Relaxed surfaces of Re3UC (Pm-3m)

Miller indices refer to the conventional cell with roughly a = 4.2 Å. A slab's termination, or an adsorbate's site, needn't be the most stable one. Unless it was free, the lattice is the bulk crystal's, which may come from another functional.

A (100) slab (4 C, 12 Re and 4 U atoms), relaxed in r2SCAN with the first 10 atoms held:
20
Lattice="4.1749 0 0 0 4.1749 0 0 0 30.0321" pbc="T T F"
U 0 0 11.885
Re 2.087 2.087 11.885
Re 2.087 0 13.972
Re 0 2.087 13.972
C 2.087 2.087 13.972
U 0 0 16.06
Re 2.087 2.087 16.06
Re 2.087 0 18.147
Re 0 2.087 18.147
C 2.087 2.087 18.147
U 0 0 7.686
Re 2.087 2.087 7.81
Re 2.087 0 9.768
Re 0 2.087 9.768
C 2.087 2.087 9.8
U 0 0 20.291
Re 2.087 2.087 20.261
Re 2.087 0 22.194
Re 0 2.087 22.194
C 2.087 2.087 22.472

A (111) slab (12 C, 36 Re and 12 U atoms), relaxed in r2SCAN:
60
Lattice="5.9042 0 0 0 10.2264 0 0 0 29.8823" pbc="T T F"
C 0 0.093 7.835
U 0 3.491 8.945
Re 1.46 0.783 8.972
Re 4.445 0.783 8.972
Re 2.952 3.536 9.044
U 2.952 8.441 8.986
Re 0 8.612 8.998
Re 1.563 5.921 9.053
Re 4.341 5.921 9.053
C 2.952 1.765 10.043
C 0 6.791 10.005
Re 2.952 0.011 11.314
Re 1.474 2.549 11.314
Re 4.43 2.549 11.314
U 2.952 5.117 11.308
Re 1.451 7.664 11.341
Re 4.453 7.664 11.341
U 0 10.225 11.29
Re 0 5.126 11.356
C 0 3.414 12.528
C 2.952 8.521 12.508
Re 0 1.71 13.735
U 2.952 1.706 13.739
Re 1.477 4.252 13.746
Re 4.428 4.252 13.746
Re 2.952 6.829 13.745
Re 1.488 9.376 13.74
Re 4.416 9.376 13.74
U 0 6.815 13.751
C 2.952 5.118 14.948
C 0 10.222 14.934
Re 1.475 0.861 16.136
Re 4.429 0.861 16.136
U 0 3.407 16.143
Re 2.952 3.403 16.147
Re 1.464 5.964 16.143
Re 4.44 5.964 16.143
Re 0 8.511 16.137
U 2.952 8.524 16.131
C 2.952 1.699 17.355
C 0 6.819 17.375
Re 1.501 7.676 18.542
Re 4.403 7.676 18.542
Re 2.952 10.214 18.526
Re 1.478 2.564 18.568
Re 4.426 2.564 18.568
Re 0 5.102 18.568
U 2.952 5.115 18.592
U 0 10.223 18.574
C 0 3.349 19.839
C 2.952 8.549 19.877
Re 0 1.577 20.838
Re 1.389 9.419 20.83
Re 4.515 9.419 20.83
U 2.952 1.622 20.937
Re 1.493 4.33 20.91
Re 4.412 4.33 20.91
Re 2.952 6.727 20.884
U 0 6.899 20.896
C 2.952 5.02 22.047

A (110) slab (10 C, 30 Re and 10 U atoms), relaxed in r2SCAN:
50
Lattice="5.9042 0 0 0 8.3498 0 0 0 30.1805" pbc="T T F"
Re 1.247 6.262 8.001
Re 4.657 6.262 8.001
C 2.952 2.087 9.008
C 2.952 6.262 9.099
U 0 4.218 9.221
U 0 8.307 9.221
Re 2.952 0.069 9.314
Re 2.952 4.106 9.314
Re 1.478 2.087 10.643
Re 4.426 2.087 10.643
Re 1.519 6.262 10.706
Re 4.386 6.262 10.706
U 2.952 0.033 12.111
C 0 2.087 12.109
U 2.952 4.142 12.111
C 0 6.262 12.144
Re 0 4.18 12.152
Re 0 8.345 12.152
Re 1.462 2.087 13.61
Re 4.442 2.087 13.61
Re 1.464 6.262 13.635
Re 4.44 6.262 13.635
U 0 0 15.09
Re 2.952 0 15.09
C 2.952 2.087 15.08
U 0 4.175 15.09
Re 2.952 4.175 15.09
C 2.952 6.262 15.1
Re 1.464 2.087 16.546
Re 4.44 2.087 16.546
Re 1.462 6.262 16.57
Re 4.442 6.262 16.57
Re 0 0.005 18.028
C 0 2.087 18.036
Re 0 4.17 18.028
U 2.952 4.208 18.07
C 0 6.262 18.072
U 2.952 8.317 18.07
Re 1.519 2.087 19.474
Re 4.386 2.087 19.474
Re 1.478 6.262 19.538
Re 4.426 6.262 19.538
Re 2.952 4.243 20.866
Re 2.952 8.281 20.866
U 0 0.043 20.959
U 0 4.132 20.959
C 2.952 2.087 21.082
C 2.952 6.262 21.172
Re 1.247 2.087 22.179
Re 4.657 2.087 22.179

A (221) slab (8 C, 24 Re and 8 U atoms), relaxed in r2SCAN with the first 15 atoms held:
40
Lattice="5.9042 0 0 2.9521 8.8563 0 0 0 25.8572" pbc="T T F"
U 2.952 6.888 11.189
Re 5.904 6.888 11.189
C 2.952 0 11.885
Re 1.476 4.428 11.885
Re 4.428 4.428 11.885
Re 2.952 1.968 12.581
U 5.904 1.968 12.581
C 2.952 3.936 13.277
Re 4.428 8.364 13.277
Re 7.38 8.364 13.277
Re 2.952 5.904 13.972
U 5.904 5.904 13.972
Re 1.476 3.444 14.668
Re 4.428 3.444 14.668
C 2.952 7.872 14.668
Re 1.725 1.306 7.925
Re 4.179 1.306 7.924
C 2.952 5.95 7.859
U 5.904 7.857 8.449
Re 2.952 7.839 8.548
C 5.904 1.046 8.997
Re 4.407 5.499 9.152
Re 7.401 5.499 9.152
U 2.952 2.942 9.755
Re 5.904 2.932 9.83
Re 1.444 0.497 10.526
Re 4.461 0.497 10.526
C 5.904 4.893 10.473
Re 5.904 1.014 15.291
U 2.952 0.969 15.37
Re 4.392 7.354 16.081
Re 7.416 7.354 16.081
C 5.904 3.003 16.163
U 2.952 4.874 16.733
Re 5.904 5.032 16.671
Re 1.551 2.393 17.323
Re 4.353 2.393 17.323
C 5.904 6.833 17.57
U 5.904 0.216 17.943
Re 5.904 8.844 17.877
